Relaxed point defects in AgBC4N4 (P-43m)

Each is one defect in a periodic cell, named by the atoms that it adds and removes. Nearby atoms may have rearranged, and its site needn't be the most stable one. Unless it was free, the lattice is the bulk crystal's, which may come from another functional.

One interstitial Be atom (Ag6B6BeC24N24), loosely relaxed in r2SCAN:
61
Lattice="5.7438 -5.7438 5.7438 5.7438 -5.7438 -5.7438 5.7438 11.4875 0" pbc="T T T"
N 10.514 4.464 -4.401
N 10.078 -1.123 -4.305
N 6.726 -4.041 -4.11
C 7.73 2.153 -3.928
C 9.695 3.888 -3.82
C 9.376 -1.68 -3.572
C 7.432 -3.382 -3.466
B 8.659 3.025 -2.981
B 8.443 -2.517 -2.597
B 14.512 2.489 -2.562
C 9.53 2.06 -2.077
C 7.756 3.943 -2.055
C 9.588 7.548 -2.093
C 9.345 -3.507 -1.74
C 7.56 -1.581 -1.672
C 13.608 3.489 -1.721
C 15.367 1.542 -1.622
N 4.69 1.729 -1.63
N 12.77 -1.374 -1.449
N 10.206 1.366 -1.446
N 10.239 6.896 -1.392
N 7.084 4.566 -1.347
N 10.022 -4.239 -1.151
N 12.93 4.229 -1.144
N 6.802 -0.971 -1.045
N 16.117 0.925 -0.992
Ag 11.499 -0.002 -0.276
Ag 11.435 -5.621 -0.035
Ag 11.525 5.629 -0.028
Ag 5.113 0.1 0.14
Ag 5.74 5.739 0.06
Ag 0.638 -0.109 0.156
Be 2.906 -0.01 0.228
N 9.97 -1.064 0.972
N 12.963 1.096 1.009
N 12.797 -4.264 1.161
N 10.163 4.264 1.16
N 10.22 -7.028 1.253
N 7.017 -4.471 1.257
N 6.736 1.247 1.323
N 7.142 6.871 1.439
N 4.84 -1.793 1.724
C 9.3 -1.711 1.657
C 13.634 1.745 1.692
C 9.486 3.586 1.81
C 9.577 -7.778 1.856
C 7.65 -3.707 1.853
C 7.54 1.836 1.912
C 7.839 7.415 2.187
C 4.082 -2.419 2.342
B 8.529 -2.661 2.663
B 14.433 2.685 2.682
B 8.565 2.705 2.756
C 9.636 -3.438 3.497
C 13.367 3.493 3.542
C 7.628 -1.798 3.644
C 9.481 1.802 3.686
C 7.693 3.671 3.659
N 12.62 4.105 4.186
N 6.984 -1.155 4.359
N 10.164 1.189 4.391

One interstitial Be atom (Ag6B6BeC24N24, charge -2), loosely relaxed in r2SCAN:
61
Lattice="5.7438 -5.7438 5.7438 5.7438 -5.7438 -5.7438 5.7438 11.4875 0" pbc="T T T"
N 9.931 4.409 -4.652
C 9.081 -2.452 -4.073
N 9.997 -1.592 -4.098
N 6.437 -4.673 -3.97
C 9.368 3.782 -3.858
C 7.608 1.956 -3.609
C 7.142 -3.974 -3.367
B 8.218 -2.999 -2.75
B 8.565 2.915 -2.801
B 8.551 8.597 -2.763
C 7.742 -7.678 -2.148
C 7.482 -1.834 -1.995
C 9.588 2.064 -1.944
C 7.735 3.881 -1.859
C 9.428 7.643 -1.852
C 7.63 9.514 -1.855
C 9.19 -3.804 -1.828
N 6.914 -0.951 -1.496
N 12.738 4.382 -1.474
N 13.133 -1.102 -1.364
N 10.346 1.439 -1.332
N 9.974 -4.419 -1.232
N 7.125 4.6 -1.181
N 10.08 6.934 -1.211
N 6.963 10.187 -1.19
N 4.301 2.116 -0.944
Ag 5.695 0.447 -0.256
Ag 5.796 -5.796 -0.065
Ag 11.541 -0.004 -0.148
Ag 17.117 0.094 -0.044
Be 3.538 3.322 -0.012
Ag 5.261 5.145 0.013
Ag 11.253 -5.568 0.136
N 10.491 -1.522 0.95
N 4.387 -1.096 1.021
N 7.134 7.059 1.147
N 10.337 4.184 1.177
N 7.076 -4.69 1.286
N 7.071 1.304 1.338
N 12.785 1.332 1.272
N 10.155 -7.099 1.376
N 12.651 -4.448 1.493
C 9.961 -2.421 1.479
C 8.054 -4.205 1.71
C 3.806 -1.804 1.73
C 7.811 7.753 1.783
C 9.685 3.576 1.916
C 7.766 1.9 2.046
C 13.401 1.968 2.018
C 9.491 -7.743 2.073
B 9.29 -3.533 2.247
B 2.969 -2.773 2.665
B 8.756 2.769 2.918
C 3.91 -3.656 3.588
C 9.708 -3.674 3.636
C 7.947 3.827 3.774
C 9.656 1.871 3.864
N 4.529 -4.34 4.288
N 10.347 1.235 4.547
N 7.092 -0.871 4.61
C 8.028 -1.486 4.963

One interstitial Be atom (Ag6B6BeC24N24, charge -1, atomic moments summing to 0.6 μB), loosely relaxed in r2SCAN:
61
Lattice="5.7438 -5.7438 5.7438 5.7438 -5.7438 -5.7438 5.7438 11.4875 0" pbc="T T T"
N 9.989 4.462 -4.576
N 6.579 -4.572 -4.168
C 9.233 -2.362 -4.01
C 9.409 3.812 -3.816
C 7.639 1.975 -3.653
C 7.256 -3.888 -3.525
B 8.306 -2.925 -2.813
B 8.604 2.894 -2.81
B 8.552 8.584 -2.745
C 13.434 3.788 -2.163
C 7.531 -1.781 -2.046
C 9.616 2.007 -1.984
C 9.213 -3.757 -1.842
C 7.751 3.795 -1.827
C 9.449 7.643 -1.846
C 7.618 9.483 -1.838
N 6.911 -0.97 -1.496
N 12.717 4.402 -1.495
N 13.05 -1.112 -1.408
N 10.359 1.358 -1.382
N 9.936 -4.383 -1.19
N 10.113 6.941 -1.21
N 6.935 10.151 -1.188
N 7.11 4.443 -1.115
N 4.316 2.07 -0.922
Ag 5.604 0.336 -0.194
Ag 11.583 0.037 -0.095
Ag 17.066 0.061 -0.097
Be 3.59 3.278 -0.058
Ag 11.54 5.689 -0.034
Ag 11.169 -5.52 0.19
Ag 5.575 5.544 0.164
N 10.494 -1.492 0.973
N 4.323 -1.163 1.021
N 7.152 -4.692 1.24
N 10.328 4.229 1.196
N 7.002 6.969 1.232
N 7.034 1.325 1.312
N 12.79 1.319 1.293
N 10.117 -7.049 1.427
N 12.663 -4.405 1.449
N 4.393 4.112 1.364
C 9.979 -2.383 1.524
C 8.086 -4.184 1.724
C 3.731 -1.882 1.709
C 7.708 7.683 1.807
C 9.676 3.603 1.917
C 7.742 1.921 2.005
C 13.412 1.957 2.03
C 9.471 -7.725 2.107
B 9.301 -3.495 2.283
B 2.887 -2.832 2.655
B 8.727 2.789 2.889
C 3.833 -3.704 3.575
C 9.724 -3.669 3.654
C 7.898 3.841 3.733
C 9.576 1.875 3.863
N 4.464 -4.379 4.269
N 10.195 1.217 4.585
N 7.038 -0.975 4.781
C 8.011 -1.574 5.009

One interstitial Be atom (Ag6B6BeC24N24, charge +1, atomic moments summing to 0.6 μB), loosely relaxed in r2SCAN:
61
Lattice="5.7438 -5.7438 5.7438 5.7438 -5.7438 -5.7438 5.7438 11.4875 0" pbc="T T T"
N 7.861 -4.718 -4.593
N 9.802 4.301 -4.276
N 10.228 -1.079 -4.246
N 6.903 1.007 -4.173
C 8.079 -3.884 -3.819
C 9.57 -1.812 -3.639
C 7.546 1.688 -3.493
C 9.272 3.578 -3.547
B 8.681 -2.818 -2.8
B 8.448 2.617 -2.584
C 7.916 -7.457 -2.255
C 9.475 7.556 -2.067
C 7.598 -2.022 -1.979
C 9.581 -3.652 -1.801
C 2.215 -1.911 -1.794
C 9.433 1.727 -1.733
C 7.561 3.534 -1.65
N 7.259 -6.788 -1.571
N 10.148 6.819 -1.48
N 6.891 -1.393 -1.314
N 13.021 -1.227 -1.29
N 3.428 1.109 -1.153
N 10.231 -4.291 -1.089
N 10.152 1.049 -1.133
N 2.025 -1.131 -0.959
N 6.909 4.228 -0.993
Ag 5.846 -5.846 -0.169
Ag 11.446 -5.808 0.019
Ag 11.649 -0.149 0.006
Ag 15.83 -0.052 0.029
Be 2.881 -0.028 0.038
Ag 5.822 5.827 0.135
Ag 6.097 -0.195 0.309
N 4.025 -0.873 0.858
N 6.919 -4.255 1.015
N 7.232 7.294 0.999
N 10.122 -7.188 1.177
N 10.418 4.398 1.209
N 10.441 -1.474 1.338
N 7.208 1.262 1.336
N 12.578 1.333 1.384
C 7.57 -3.593 1.707
C 4.118 -1.742 1.719
C 7.9 7.965 1.67
C 9.453 -7.806 1.891
C 9.628 -2.033 1.941
C 9.727 3.775 1.896
C 7.867 1.978 1.961
C 13.248 2.002 2.047
B 3.076 -2.64 2.593
B 8.474 -2.77 2.711
B 8.797 2.909 2.839
B 14.302 2.821 2.876
C 3.827 -3.635 3.582
C 7.603 -1.759 3.561
C 8.99 -3.836 3.777
C 9.683 1.988 3.773
C 7.909 3.848 3.751
N 6.968 -1.084 4.254
N 10.051 7.109 4.33
N 10.321 1.315 4.465

One interstitial Fe atom (Ag6B6C24FeN24, charge +2, atomic moments summing to 1.9 μB), loosely relaxed in r2SCAN:
61
Lattice="5.7438 -5.7438 5.7438 5.7438 -5.7438 -5.7438 5.7438 11.4875 0" pbc="T T T"
N 7.065 1.084 -4.336
N 10.387 3.967 -4.308
N 10.222 -0.857 -4.194
C 8.352 -3.633 -3.681
C 7.7 1.756 -3.64
C 9.661 3.406 -3.602
C 9.607 -1.5 -3.453
B 3.451 -3.236 -3.308
B 8.604 2.644 -2.688
B 8.708 -2.501 -2.626
B 14.351 2.541 -2.585
C 10.058 7.111 -2.637
C 3.156 -2.163 -2.179
N 10.663 6.289 -2.084
C 7.467 -1.739 -1.999
C 7.697 3.673 -1.892
C 13.595 -1.769 -1.68
C 9.367 1.705 -1.67
C 9.494 -3.267 -1.49
N 6.661 -1.11 -1.452
C 13.54 3.321 -1.479
N 3.029 -1.336 -1.382
N 7.011 4.373 -1.275
N 12.982 -1.112 -0.949
N 9.92 0.993 -0.941
N 10.043 -3.926 -0.711
N 12.954 3.987 -0.733
Fe 2.872 -0.013 -0.077
Ag 11.493 5.543 -0.113
Ag 5.803 5.779 -0.074
Ag 11.437 -5.533 -0.045
Ag 16.539 -0.377 0.024
Ag 6.5 0.329 -0.011
Ag 11.465 -0.074 0.251
N 10.607 -7.512 0.604
N 6.511 -3.934 0.56
C 10.011 -8.186 1.337
C 7.106 -3.291 1.322
N 3.241 -1.275 1.274
N 2.6 1.284 1.254
N 12.651 1.395 1.437
N 6.926 1.703 1.425
N 10.147 4.688 1.389
N 10.221 -1.413 1.512
N 7.091 6.662 1.574
C 9.262 -1.917 1.92
C 13.597 1.902 1.872
C 3.246 -2.089 2.096
C 7.642 2.278 2.128
C 9.532 4.005 2.093
C 7.71 7.292 2.323
B 7.912 -2.532 2.454
B 8.664 3.081 3.044
C 7.05 -1.399 3.143
C 8.208 -3.63 3.562
N 6.459 -0.575 3.707
C 4.072 -3.991 3.817
C 9.618 2.095 3.841
N 4.85 -4.647 4.373
N 8.363 -4.461 4.351
N 10.338 1.431 4.459

One interstitial Fe atom (Ag6B6C24FeN24, atomic moments summing to 2.1 μB), loosely relaxed in r2SCAN:
61
Lattice="5.7438 -5.7438 5.7438 5.7438 -5.7438 -5.7438 5.7438 11.4875 0" pbc="T T T"
N 10.123 4.322 -4.42
N 7.165 1.16 -4.308
C 8.179 -3.973 -3.895
C 9.587 -1.901 -3.736
C 9.492 3.715 -3.665
C 7.767 1.85 -3.602
B 8.739 -2.91 -2.857
B 14.122 2.655 -2.761
B 3.108 -2.626 -2.698
B 8.606 2.838 -2.696
C 7.675 -2.088 -2.023
C 13.295 -1.869 -1.957
C 3.974 -3.681 -1.903
C 9.701 -3.692 -1.87
C 15.053 1.709 -1.911
C 7.635 3.772 -1.874
C 13.287 3.597 -1.802
C 9.557 2.019 -1.737
C 2.501 -1.598 -1.633
N 6.995 -1.406 -1.382
N 3.884 1.065 -1.42
N 4.57 -4.466 -1.296
N 15.744 1.004 -1.312
N 6.913 4.467 -1.297
N 10.403 -4.308 -1.188
N 12.787 -1.13 -1.226
N 1.479 -1.199 -1.111
N 10.277 1.426 -1.053
N 12.679 4.3 -1.114
Fe 3.169 -0.299 -0.332
Ag 5.777 -0.015 -0.192
Ag 5.556 5.821 -0.209
Ag 11.694 -5.741 -0.054
Ag 11.453 5.694 0.122
Ag 11.805 0.296 0.205
N 2.325 0.978 1.005
N 3.693 -1.462 1.09
N 7.036 -4.339 1.15
N 10.41 -1.162 1.24
N 6.845 1.366 1.157
N 10.417 -7.008 1.263
N 4.423 4.537 1.287
N 10.027 4.523 1.328
N 6.743 6.953 1.329
N 12.849 1.634 1.545
C 7.739 -3.63 1.736
C 9.674 -1.851 1.805
C 7.448 2.044 1.875
C 9.317 3.842 1.937
C 9.764 -7.584 2.024
C 3.443 -2.191 1.969
C 7.406 7.533 2.079
C 13.532 2.299 2.202
B 8.701 -2.764 2.65
B 8.371 2.928 2.816
C 9.469 -3.796 3.566
C 7.819 -1.844 3.593
C 9.282 1.973 3.688
N 7.181 -1.184 4.298
N 9.975 1.296 4.319
Ag 11.106 5.173 5.367

One interstitial Fe atom (Ag6B6C24FeN24, charge -2), loosely relaxed in r2SCAN:
61
Lattice="5.7438 -5.7438 5.7438 5.7438 -5.7438 -5.7438 5.7438 11.4875 0" pbc="T T T"
N 6.829 -4.538 -4.769
N 10.039 4.433 -4.59
C 7.674 -3.889 -4.282
C 9.512 -2.029 -4.337
N 7.141 1.135 -4.06
C 9.527 3.775 -3.785
B 8.722 -3.064 -3.57
C 7.787 1.903 -3.482
B 13.977 3.081 -3.115
B 8.693 2.948 -2.716
B 8.54 8.645 -2.676
C 8.289 -2.593 -2.17
C 13.08 3.876 -2.065
C 13.311 -1.64 -2
C 7.78 3.986 -1.943
C 3.701 -3.636 -1.65
C 9.603 2.146 -1.694
N 10.944 -5.103 -1.481
C 4.012 1.758 -1.475
N 7.113 4.785 -1.434
N 12.494 4.54 -1.317
N 7.883 -2.153 -1.154
N 12.683 -1.041 -1.233
N 4.429 -4.194 -0.944
N 10.203 1.503 -0.94
N 4.421 1.297 -0.476
Ag 5.41 5.959 -0.395
Ag 16.818 0.221 -0.237
Ag 5.956 -5.454 0.142
Ag 6.585 -0.844 0.108
Ag 11.307 -0.041 0.249
Ag 11.753 -5.939 0.336
N 4.386 4.554 0.873
N 6.67 7.343 0.929
Fe 4.901 0.818 1.246
N 10.052 4.817 1.215
N 3.872 -0.669 1.421
N 12.864 1.221 1.434
N 6.351 1.904 1.383
N 10.246 -7.051 1.579
N 7.348 -4.622 1.571
N 10.399 -1.43 1.675
C 7.314 7.953 1.673
C 3.289 -1.607 1.811
C 7.265 2.53 1.762
C 9.306 4.17 1.819
C 13.495 1.905 2.122
C 9.504 -7.684 2.201
C 8.039 -4.02 2.277
C 9.815 -2.166 2.352
B 8.331 3.238 2.648
C 5.145 0.635 3.089
B 8.92 -3.126 3.253
C 9.254 2.18 3.403
C 9.179 7.846 3.468
C 13.204 3.793 3.803
N 9.962 1.438 3.945
C 7.935 -2.232 4.114
N 9.83 7.132 4.109
N 12.364 4.43 4.282
N 7.268 -1.644 4.856

One interstitial Fe atom (Ag6B6C24FeN24, charge -4), loosely relaxed in r2SCAN:
61
Lattice="5.7438 -5.7438 5.7438 5.7438 -5.7438 -5.7438 5.7438 11.4875 0" pbc="T T T"
N 9.91 4.133 -4.983
N 7.081 1.084 -4.224
C 8.01 -3.889 -3.96
C 9.45 3.632 -4.044
C 9.642 -1.905 -3.729
C 7.747 1.807 -3.605
B 8.633 -2.864 -2.95
B 8.696 2.849 -2.888
B 2.96 -2.544 -2.697
C 7.715 -7.59 -2.197
C 7.602 -1.944 -2.165
C 3.891 -3.608 -1.975
C 3.98 1.885 -2.018
C 7.826 3.842 -2.014
C 9.44 -3.676 -1.853
C 15.144 1.993 -1.905
C 9.715 2.091 -1.944
N 7.049 -6.83 -1.619
C 2.447 -1.545 -1.554
C 12.922 -2.337 -1.467
N 6.925 -1.257 -1.522
N 4.545 -4.379 -1.407
N 7.157 4.532 -1.37
N 3.911 0.967 -1.227
N 10.422 1.502 -1.241
N 10.024 -4.338 -1.097
N 15.667 1.301 -1.132
N 12.59 -1.311 -1.008
N 1.393 -1.192 -0.977
Ag 12.142 -5.137 -0.68
Fe 2.907 -0.247 -0.247
Ag 5.862 -5.707 -0.058
Ag 5.732 -0.062 -0.12
Ag 5.78 5.818 -0.084
Ag 11.716 0.22 0.277
N 4.064 -1.238 0.939
N 2.438 0.99 0.988
N 7.093 7.138 1.13
N 10.18 -6.908 1.191
N 7.214 -4.461 1.212
N 10.241 4.582 1.213
N 6.762 1.244 1.298
N 10.15 -1.068 1.416
N 4.62 4.497 1.387
N 12.675 1.646 1.631
C 3.996 -2.043 1.843
C 7.836 -3.779 1.919
C 7.742 7.767 1.863
C 9.556 -7.492 1.976
C 9.542 -1.849 2.022
C 13.385 2.33 2.244
C 7.129 1.623 2.346
C 10.157 4.417 2.373
B 2.922 -2.831 2.77
B 8.722 -2.908 2.888
B 7.618 2.057 3.723
C 7.761 -2.108 3.844
C 8.99 1.554 4.143
Ag 10.715 4.509 4.367
N 10.038 1.147 4.475
N 7.105 -1.505 4.594

One interstitial Fe atom (Ag6B6C24FeN24, charge -3, atomic moments summing to 0.8 μB), loosely relaxed in r2SCAN:
61
Lattice="5.7438 -5.7438 5.7438 5.7438 -5.7438 -5.7438 5.7438 11.4875 0" pbc="T T T"
Ag 5.774 -5.687 -5.701
N 9.992 4.18 -4.663
C 7.661 -3.903 -4.354
C 9.61 -1.904 -4.333
N 6.804 -4.74 -4.113
N 10.437 -1.03 -4.12
C 9.405 3.577 -3.866
C 7.44 1.962 -3.583
B 8.582 -2.844 -3.382
B 8.536 2.786 -2.8
B 8.545 8.547 -2.833
C 7.637 -1.913 -2.565
C 9.372 -3.643 -2.31
C 7.859 -7.603 -1.972
N 6.979 -1.249 -1.867
C 9.476 1.867 -1.915
C 7.802 3.849 -1.876
C 9.517 7.686 -1.926
N 9.922 -4.224 -1.462
C 3.72 2.055 -1.497
N 12.833 -1.357 -1.362
N 7.149 -7.013 -1.274
N 4.466 -4.438 -1.253
N 10.185 1.238 -1.251
N 7.27 4.652 -1.231
N 12.42 -6.827 -0.813
Ag 5.821 -0.024 -0.573
N 4.287 1.504 -0.549
Ag 5.962 -5.56 0.004
Ag 10.996 -5.372 0.019
Ag 11.389 -0.237 -0.037
Ag 5.62 5.744 0.025
Fe 3.004 2.733 0.247
N 7.273 1.149 1.109
N 7.22 7.313 1.073
N 12.872 1.2 1.187
N 10.21 4.446 1.153
N 4.773 -1.346 1.26
N 9.828 -6.784 1.421
N 7.087 -4.508 1.52
N 12.354 -4.284 1.529
N 10.336 -1.35 1.492
C 7.825 1.872 1.826
C 9.544 3.785 1.832
C 7.856 7.922 1.827
C 13.483 1.854 1.923
C 4.043 -1.899 1.968
C 9.334 -7.617 2.055
C 7.963 -3.988 2.102
C 9.795 -2.207 2.083
B 9.105 -3.322 2.824
B 3.033 -2.753 2.835
B 8.663 2.837 2.757
C 9.652 1.978 3.649
C 3.824 -3.802 3.725
C 7.733 3.721 3.688
C 13.254 3.598 3.81
N 10.408 1.376 4.288
N 12.494 4.213 4.433
N 10.101 6.882 4.369
C 7.48 -1.816 5.394

One interstitial Fe atom (Ag6B6C24FeN24, charge -1, atomic moments summing to 1.3 μB), loosely relaxed in r2SCAN:
61
Lattice="5.7438 -5.7438 5.7438 5.7438 -5.7438 -5.7438 5.7438 11.4875 0" pbc="T T T"
N 10.096 4.366 -4.439
N 7.163 1.171 -4.32
C 8.13 -3.953 -3.876
C 9.573 -1.876 -3.711
C 9.477 3.746 -3.684
C 7.758 1.87 -3.616
B 8.72 -2.902 -2.851
B 14.182 2.683 -2.781
B 3.129 -2.652 -2.697
B 8.602 2.857 -2.712
C 7.691 -2.052 -1.981
C 13.284 -1.872 -1.988
C 3.983 -3.738 -1.932
C 9.698 -3.672 -1.866
C 15.087 1.72 -1.91
C 7.634 3.785 -1.873
C 9.559 2.041 -1.752
C 13.327 3.607 -1.815
C 2.579 -1.596 -1.605
N 4.562 -4.53 -1.316
N 7.005 -1.381 -1.333
N 12.776 -1.131 -1.258
N 3.748 1.042 -1.342
N 15.749 1.008 -1.283
N 6.92 4.482 -1.288
N 10.409 -4.287 -1.187
N 1.472 -1.265 -1.167
N 10.276 1.439 -1.072
N 12.708 4.296 -1.121
Fe 2.994 -0.269 -0.275
Ag 5.634 -0.061 -0.204
Ag 5.541 5.839 -0.173
Ag 11.665 -5.751 -0.066
Ag 11.488 5.699 0.128
Ag 11.79 0.28 0.197
N 2.485 0.986 1.01
N 3.651 -1.394 1.076
N 6.796 1.358 1.145
N 10.425 -7.048 1.241
N 7.062 -4.366 1.183
N 10.43 -1.196 1.248
N 10.018 4.496 1.292
N 4.418 4.565 1.318
N 6.79 6.988 1.306
N 12.818 1.643 1.561
C 7.761 -3.653 1.77
C 9.698 -1.881 1.826
C 7.417 2.031 1.854
C 9.303 3.821 1.903
C 9.785 -7.64 2.002
C 3.502 -2.156 1.962
C 7.466 7.566 2.049
C 13.535 2.287 2.206
B 8.725 -2.789 2.688
B 8.353 2.912 2.788
C 9.479 -3.812 3.619
C 7.836 -1.836 3.597
C 9.263 1.958 3.668
N 7.2 -1.168 4.299
N 9.953 1.285 4.308
Ag 11.168 5.168 5.364

One interstitial Fe atom (Ag6B6C24FeN24, charge +1, atomic moments summing to 2.8 μB), loosely relaxed in r2SCAN:
61
Lattice="5.7438 -5.7438 5.7438 5.7438 -5.7438 -5.7438 5.7438 11.4875 0" pbc="T T T"
N 10.485 4.25 -4.475
N 7.96 -4.439 -4.343
N 10.279 -0.988 -4.247
C 7.808 1.971 -3.784
C 9.722 3.709 -3.795
C 8.141 -3.591 -3.572
C 9.621 -1.564 -3.489
B 8.759 8.41 -3.028
B 8.713 2.901 -2.878
B 8.713 -2.492 -2.582
C 9.669 7.373 -2.254
C 7.8 3.859 -2.013
C 2.366 -2.116 -1.949
C 9.561 1.972 -1.925
C 7.574 -1.706 -1.824
C 13.612 3.438 -1.692
N 10.314 6.616 -1.663
C 9.602 -3.3 -1.551
N 7.105 4.508 -1.353
N 3.347 1.342 -1.325
N 10.188 1.267 -1.257
N 12.825 -1.305 -1.242
N 6.734 -1.184 -1.226
N 2.121 -1.328 -1.127
N 12.938 4.106 -1.031
N 10.209 -3.992 -0.85
Ag 5.844 11.128 -0.16
Ag 11.459 5.465 -0.096
Ag 5.82 5.767 -0.069
Ag 11.479 -0.073 -0.047
Ag 11.459 -5.618 0.091
Fe 2.867 0.059 0.058
Ag 5.646 -0.121 0.293
N 6.691 -4.261 0.93
N 10.288 -7.164 1.159
N 10.074 -1.219 1.199
N 12.694 1.258 1.244
N 10.113 4.341 1.233
N 12.894 -4.484 1.329
N 3.786 -1.195 1.268
N 7.179 6.887 1.367
N 6.764 1.285 1.469
C 7.304 -3.528 1.582
C 9.645 -7.89 1.79
C 9.267 -1.816 1.771
C 13.434 1.885 1.872
C 9.44 3.685 1.907
C 7.535 1.921 2.048
C 3.633 -2.037 2.059
C 7.849 7.462 2.114
B 8.175 -2.628 2.553
B 8.556 2.805 2.878
B 8.767 8.363 3.038
C 7.258 -1.654 3.401
C 8.819 -3.624 3.602
C 4.12 -3.987 3.776
C 9.505 1.896 3.76
C 7.718 3.755 3.821
N 6.627 -0.972 4.092
N 4.899 -4.643 4.323
N 10.225 1.276 4.419
